Relaxed crystal structures

La2SnSb (Cmcm), relaxed in r2SCAN+rVV10:
{"group": "Cmcm", "cell": {"a": 4.729, "b": 25.18, "c": 4.504}, "sites": [["La", "4c", 0, 0.0637, 0.25], ["La", "4c", 0, 0.3156, 0.25], ["Sn", "4c", 0, 0.4575, 0.25], ["Sb", "4c", 0, 0.1882, 0.25]]}

LaRuZn2 (Cmcm), relaxed in r2SCAN+rVV10:
{"group": "Cmcm", "cell": {"a": 4.299, "b": 10.002, "c": 7.188}, "sites": [["La", "4c", 0, 0.0571, 0.25], ["Ru", "4c", 0, 0.805, 0.25], ["Zn", "8f", 0, 0.3391, 0.0546]]}

LaPdCu2 (Cmcm), relaxed in r2SCAN+rVV10:
{"group": "Cmcm", "cell": {"a": 4.381, "b": 9.902, "c": 6.69}, "sites": [["La", "4c", 0, 0.0889, 0.25], ["Pd", "4c", 0, 0.7961, 0.25], ["Cu", "8f", 0, 0.3796, 0.0656]]}

LaPdCu2 (Pmma), relaxed in r2SCAN+rVV10:
{"group": "Pmma", "cell": {"a": 4.988, "b": 3.991, "c": 7.154}, "sites": [["La", "2e", 0.25, 0, 0.6787], ["Pd", "2f", 0.25, 0.5, 0.3375], ["Cu", "2e", 0.25, 0, 0.0915], ["Cu", "2b", 0, 0.5, 0]]}

LaNiCu2 (Pmma), relaxed in r2SCAN+rVV10:
{"group": "Pmma", "cell": {"a": 4.946, "b": 4.015, "c": 6.776}, "sites": [["La", "2e", 0.25, 0, 0.6805], ["Cu", "2f", 0.25, 0.5, 0.3206], ["Ni", "2e", 0.25, 0, 0.1047], ["Cu", "2b", 0, 0.5, 0]]}

LaNiPdCu (Pmma), relaxed in r2SCAN+rVV10:
{"group": "Pmma", "cell": {"a": 4.86, "b": 4.065, "c": 6.961}, "sites": [["La", "2e", 0.25, 0, 0.6909], ["Pd", "2f", 0.25, 0.5, 0.3409], ["Ni", "2e", 0.25, 0, 0.0896], ["Cu", "2b", 0, 0.5, 0]]}

LaRuBeZn (Pmma), relaxed in r2SCAN+rVV10:
{"group": "Pmma", "cell": {"a": 5.311, "b": 3.843, "c": 7.082}, "sites": [["La", "2e", 0.25, 0, 0.6729], ["Zn", "2f", 0.25, 0.5, 0.3001], ["Ru", "2e", 0.25, 0, 0.0564], ["Be", "2b", 0, 0.5, 0]]}

LaRhCuZn (Pmma), relaxed in r2SCAN+rVV10:
{"group": "Pmma", "cell": {"a": 5.038, "b": 4.004, "c": 7.077}, "sites": [["La", "2e", 0.25, 0, 0.6645], ["Rh", "2f", 0.25, 0.5, 0.3375], ["Cu", "2e", 0.25, 0, 0.098], ["Zn", "2b", 0, 0.5, 0]]}

LaRhCuZn (P2/m), relaxed in r2SCAN+rVV10:
{"group": "P2/m", "cell": {"a": 5.094, "b": 3.956, "c": 7.134, "beta": 92.3}, "sites": [["La", "2m", 0.2471, 0, 0.6631], ["Rh", "2n", 0.2947, 0.5, 0.3353], ["Cu", "2m", 0.2469, 0, 0.0993], ["Zn", "1b", 0, 0.5, 0], ["Zn", "1e", 0.5, 0.5, 0]]}

LaRhAuZn (Pmma), relaxed in r2SCAN+rVV10:
{"group": "Pmma", "cell": {"a": 5.153, "b": 4.258, "c": 7.185}, "sites": [["La", "2e", 0.25, 0, 0.6875], ["Au", "2f", 0.25, 0.5, 0.3564], ["Rh", "2e", 0.25, 0, 0.0958], ["Zn", "2b", 0, 0.5, 0]]}

La2RuZn2Si3 (Amm2), relaxed in r2SCAN+rVV10:
{"group": "Amm2", "cell": {"a": 4.212, "b": 4.205, "c": 17.701}, "sites": [["La", "2a", 0, 0, 0.105], ["La", "2b", 0.5, 0, 0.9025], ["Si", "2a", 0, 0, 0.3419], ["Si", "2b", 0.5, 0, 0.6772], ["Ru", "2a", 0, 0, 0.4783], ["Si", "2b", 0.5, 0, 0.5383], ["Zn", "2a", 0, 0, 0.7556], ["Zn", "2b", 0.5, 0, 0.2575]]}

LaBeAs2 (P4/nmm), relaxed in r2SCAN:
{"group": "P4/nmm", "origin": 2, "cell": {"a": 3.997, "c": 10.174}, "sites": [["La", "2c", 0.25, 0.25, 0.2296], ["Be", "2b", 0.75, 0.25, 0.5], ["As", "2a", 0.75, 0.25, 0], ["As", "2c", 0.25, 0.25, 0.6227]]}

LaPdCu2 (Pnma), relaxed in r2SCAN+rVV10:
{"group": "Pnma", "cell": {"a": 7.525, "b": 7.021, "c": 5.554}, "sites": [["La", "4c", 0.0381, 0.25, 0.1161], ["Pd", "4c", 0.367, 0.25, 0.84], ["Cu", "8d", 0.1555, 0.0628, 0.5738]]}

LaPdCu2 (Cmcm), relaxed in r2SCAN+rVV10:
{"group": "Cmcm", "cell": {"a": 4.057, "b": 15.552, "c": 4.812}, "sites": [["La", "4c", 0, 0.338, 0.25], ["Pd", "4c", 0, 0.1478, 0.25], ["Cu", "4a", 0, 0, 0], ["Cu", "4c", 0, 0.5372, 0.25]]}
